Relaxed crystal structures

Sr2SnSe2S2 (Ama2), relaxed in r2SCAN+rVV10:
{"group": "Ama2", "cell": {"a": 10.217, "b": 10.44, "c": 7.391}, "sites": [["Sr", "4a", 0, 0, 0], ["Sr", "4b", 0.25, 0.1849, 0.4639], ["Sn", "4b", 0.25, 0.2823, 0.968], ["Se", "8c", 0.0495, 0.2834, 0.1677], ["S", "4b", 0.25, 0.0749, 0.8217], ["S", "4b", 0.25, 0.4402, 0.7314]]}

Ca2GeSe2S2 (Ama2), relaxed in r2SCAN+rVV10:
{"group": "Ama2", "cell": {"a": 9.75, "b": 9.935, "c": 6.969}, "sites": [["Ca", "4a", 0, 0, 0], ["Ca", "4b", 0.25, 0.1864, 0.459], ["Ge", "4b", 0.25, 0.281, 0.9637], ["Se", "8c", 0.0548, 0.2849, 0.1606], ["S", "4b", 0.25, 0.08, 0.8207], ["S", "4b", 0.25, 0.4371, 0.7344]]}

Sr2SiSe2S2 (Ama2), relaxed in r2SCAN+rVV10:
{"group": "Ama2", "cell": {"a": 9.955, "b": 10.22, "c": 7.193}, "sites": [["Sr", "4a", 0, 0, 0], ["Sr", "4b", 0.25, 0.1794, 0.4536], ["Si", "4b", 0.25, 0.2808, 0.9571], ["Se", "8c", 0.0636, 0.2945, 0.1399], ["S", "4b", 0.25, 0.0927, 0.8315], ["S", "4b", 0.25, 0.4239, 0.7392]]}

Ba2GeSe2S2 (Ama2), relaxed in r2SCAN+rVV10:
{"group": "Ama2", "cell": {"a": 10.393, "b": 10.695, "c": 7.526}, "sites": [["Ba", "4a", 0, 0, 0], ["Ba", "4b", 0.25, 0.1735, 0.4533], ["Ge", "4b", 0.25, 0.283, 0.9584], ["Se", "8c", 0.0634, 0.298, 0.1371], ["S", "4b", 0.25, 0.094, 0.8359], ["S", "4b", 0.25, 0.4199, 0.7333]]}

Ba2SnSe2S2 (Ama2), relaxed in r2SCAN+rVV10:
{"group": "Ama2", "cell": {"a": 10.543, "b": 10.832, "c": 7.688}, "sites": [["Ba", "4a", 0, 0, 0], ["Ba", "4b", 0.25, 0.18, 0.4609], ["Sn", "4b", 0.25, 0.2833, 0.9656], ["Se", "8c", 0.0536, 0.2904, 0.1552], ["S", "4b", 0.25, 0.0828, 0.8286], ["S", "4b", 0.25, 0.4321, 0.7325]]}
